Relaxed structures: BiSb3S4Te2

A uniaxial stress strained BiSb3S4Te2 along [010]. Positive strain is tensile. Indices refer to the conventional cell of the ordered crystal (Cm). On the hexagonal axes of the simpler crystal in which Sb and Bi aren't told apart, [010] is of the type <11-20>. The atoms and the rest of the lattice relaxed, so that the only stress is the imposed one.

BiSb3S4Te2 (Cm), relaxed in r2SCAN+D3(BJ):
{"group": "Cm", "cell": {"a": 19.293, "b": 4.05, "c": 7.096, "beta": 96.91}, "sites": [["Bi", "2a", 0.1776, 0, 0.3959], ["S", "2a", 0.0885, 0.5, 0.2147], ["S", "2a", 0.089, 0, 0.682], ["S", "2a", 0.2504, 0, 0.0622], ["S", "2a", 0.2528, 0.5, 0.6077], ["Sb", "2a", 0.001, 0.5, 0.4972], ["Sb", "2a", 0.1821, 0.5, 0.8867], ["Sb", "2a", 0.4914, 0.5, 0.9981], ["Te", "2a", 0.4034, 0, 0.8001], ["Te", "2a", 0.4044, 0.5, 0.3023]]}

BiSb3S4Te2 (Cm), -2% uniaxial strain along [010], relaxed in r2SCAN+D3(BJ):
{"group": "Cm", "cell": {"a": 19.406, "b": 3.97, "c": 7.139, "beta": 96.21}, "sites": [["Bi", "2a", 0.1774, 0, 0.3974], ["S", "2a", 0.0884, 0.5, 0.2149], ["S", "2a", 0.0889, 0, 0.6804], ["S", "2a", 0.2508, 0, 0.0607], ["S", "2a", 0.2528, 0.5, 0.608], ["Sb", "2a", 0.0011, 0.5, 0.497], ["Sb", "2a", 0.1822, 0.5, 0.8876], ["Sb", "2a", 0.4911, 0.5, 0.9985], ["Te", "2a", 0.4034, 0, 0.7999], ["Te", "2a", 0.4044, 0.5, 0.3024]]}

BiSb3S4Te2 (Cm), -2% uniaxial strain along [010], relaxed in rVV10:
{"group": "Cm", "cell": {"a": 19.337, "b": 4.054, "c": 7.228, "beta": 96.47}, "sites": [["Bi", "2a", 0.1797, 0, 0.3952], ["S", "2a", 0.0891, 0.5, 0.2062], ["S", "2a", 0.0893, 0, 0.6882], ["S", "2a", 0.2551, 0, 0.0685], ["S", "2a", 0.2567, 0.5, 0.6025], ["Sb", "2a", 0.1837, 0.5, 0.8892], ["Sb", "2a", 0.4909, 0.5, 0.9983], ["Sb", "2a", 0.4967, 0, 0.4982], ["Te", "2a", 0.3996, 0, 0.799], ["Te", "2a", 0.3996, 0.5, 0.3016]]}

BiSb3S4Te2 (Cm), -1% uniaxial strain along [010], relaxed in r2SCAN+D3(BJ):
{"group": "Cm", "cell": {"a": 19.348, "b": 4.01, "c": 7.116, "beta": 96.57}, "sites": [["Bi", "2a", 0.1775, 0, 0.3965], ["S", "2a", 0.0884, 0.5, 0.2145], ["S", "2a", 0.0889, 0, 0.6813], ["S", "2a", 0.2506, 0, 0.0614], ["S", "2a", 0.2528, 0.5, 0.6077], ["Sb", "2a", 0.001, 0.5, 0.4973], ["Sb", "2a", 0.1821, 0.5, 0.8871], ["Sb", "2a", 0.4913, 0.5, 0.9985], ["Te", "2a", 0.4034, 0, 0.8], ["Te", "2a", 0.4044, 0.5, 0.3024]]}

BiSb3S4Te2 (Cm), -1% uniaxial strain along [010], relaxed in rVV10:
{"group": "Cm", "cell": {"a": 19.277, "b": 4.096, "c": 7.208, "beta": 96.83}, "sites": [["Bi", "2a", 0.3202, 0.5, 0.6054], ["S", "2a", 0.2433, 0, 0.3973], ["S", "2a", 0.2449, 0.5, 0.9307], ["S", "2a", 0.4107, 0.5, 0.3111], ["S", "2a", 0.4109, 0, 0.7936], ["Sb", "2a", 0.0033, 0.5, 0.502], ["Sb", "2a", 0.0091, 0, 0.0022], ["Sb", "2a", 0.3163, 0, 0.1111], ["Te", "2a", 0.1004, 0, 0.6986], ["Te", "2a", 0.1006, 0.5, 0.2011]]}

BiSb3S4Te2 (Cm), +1% uniaxial strain along [010], relaxed in r2SCAN+D3(BJ):
{"group": "Cm", "cell": {"a": 19.231, "b": 4.091, "c": 7.072, "beta": 97.29}, "sites": [["Bi", "2a", 0.3224, 0.5, 0.6048], ["S", "2a", 0.2472, 0, 0.3925], ["S", "2a", 0.2497, 0.5, 0.937], ["S", "2a", 0.4111, 0.5, 0.3172], ["S", "2a", 0.4115, 0, 0.7857], ["Sb", "2a", 0.0084, 0, 0.0021], ["Sb", "2a", 0.318, 0, 0.1136], ["Sb", "2a", 0.4991, 0, 0.5026], ["Te", "2a", 0.0956, 0, 0.6978], ["Te", "2a", 0.0967, 0.5, 0.2]]}

BiSb3S4Te2 (Cm), +1% uniaxial strain along [010], relaxed in rVV10:
{"group": "Cm", "cell": {"a": 19.143, "b": 4.179, "c": 7.173, "beta": 97.53}, "sites": [["Bi", "2a", 0.18, 0, 0.3937], ["S", "2a", 0.0893, 0.5, 0.2071], ["S", "2a", 0.0894, 0, 0.6902], ["S", "2a", 0.2551, 0, 0.0708], ["S", "2a", 0.2568, 0.5, 0.6032], ["Sb", "2a", 0.1838, 0.5, 0.8884], ["Sb", "2a", 0.4909, 0.5, 0.9966], ["Sb", "2a", 0.4965, 0, 0.4973], ["Te", "2a", 0.3992, 0, 0.7985], ["Te", "2a", 0.3995, 0.5, 0.3008]]}

BiSb3S4Te2 (Cm), +2% uniaxial strain along [010], relaxed in r2SCAN+D3(BJ) (doubtful):
{"group": "Cm", "cell": {"a": 19.173, "b": 4.132, "c": 7.05, "beta": 97.66}, "sites": [["Bi", "2a", 0.1777, 0, 0.3947], ["S", "2a", 0.0886, 0.5, 0.2143], ["S", "2a", 0.0889, 0, 0.6835], ["S", "2a", 0.2502, 0, 0.064], ["S", "2a", 0.2528, 0.5, 0.6077], ["Sb", "2a", 0.0008, 0.5, 0.4972], ["Sb", "2a", 0.182, 0.5, 0.8861], ["Sb", "2a", 0.4917, 0.5, 0.9974], ["Te", "2a", 0.4033, 0, 0.7999], ["Te", "2a", 0.4043, 0.5, 0.3019]]}

BiSb3S4Te2 (Cm), +2% uniaxial strain along [010], relaxed in rVV10:
{"group": "Cm", "cell": {"a": 19.083, "b": 4.22, "c": 7.153, "beta": 97.89}, "sites": [["Bi", "2a", 0.1801, 0, 0.3935], ["S", "2a", 0.0894, 0.5, 0.2075], ["S", "2a", 0.0894, 0, 0.691], ["S", "2a", 0.2551, 0, 0.0718], ["S", "2a", 0.2568, 0.5, 0.6037], ["Sb", "2a", 0.1838, 0.5, 0.8883], ["Sb", "2a", 0.491, 0.5, 0.9958], ["Sb", "2a", 0.4964, 0, 0.4967], ["Te", "2a", 0.3991, 0, 0.7982], ["Te", "2a", 0.3994, 0.5, 0.3003]]}

BiSb3S4Te2 (Cm), +2% uniaxial strain along [010], other dimensions held, relaxed in r2SCAN+D3(BJ):
{"group": "Cm", "cell": {"a": 19.288, "b": 4.132, "c": 7.092, "beta": 96.93}, "sites": [["Bi", "2a", 0.1771, 0, 0.394], ["S", "2a", 0.0887, 0, 0.6804], ["S", "2a", 0.0888, 0.5, 0.2169], ["S", "2a", 0.2486, 0, 0.0581], ["S", "2a", 0.2519, 0.5, 0.6051], ["Sb", "2a", 0.0019, 0.5, 0.4985], ["Sb", "2a", 0.1818, 0.5, 0.8836], ["Sb", "2a", 0.4916, 0.5, 0.9997], ["Te", "2a", 0.4044, 0, 0.8046], ["Te", "2a", 0.4056, 0.5, 0.3059]]}

BiSb3S4Te2 (Cm), +2% uniaxial strain along [010], other dimensions held, relaxed in rVV10:
{"group": "Cm", "cell": {"a": 19.212, "b": 4.22, "c": 7.19, "beta": 97.19}, "sites": [["Bi", "2a", 0.1793, 0, 0.3924], ["S", "2a", 0.0891, 0, 0.6884], ["S", "2a", 0.0894, 0.5, 0.2091], ["S", "2a", 0.2536, 0, 0.0667], ["S", "2a", 0.2558, 0.5, 0.601], ["Sb", "2a", 0.1837, 0.5, 0.8861], ["Sb", "2a", 0.4909, 0.5, 0.998], ["Sb", "2a", 0.4975, 0, 0.4986], ["Te", "2a", 0.4003, 0, 0.8021], ["Te", "2a", 0.4007, 0.5, 0.3044]]}
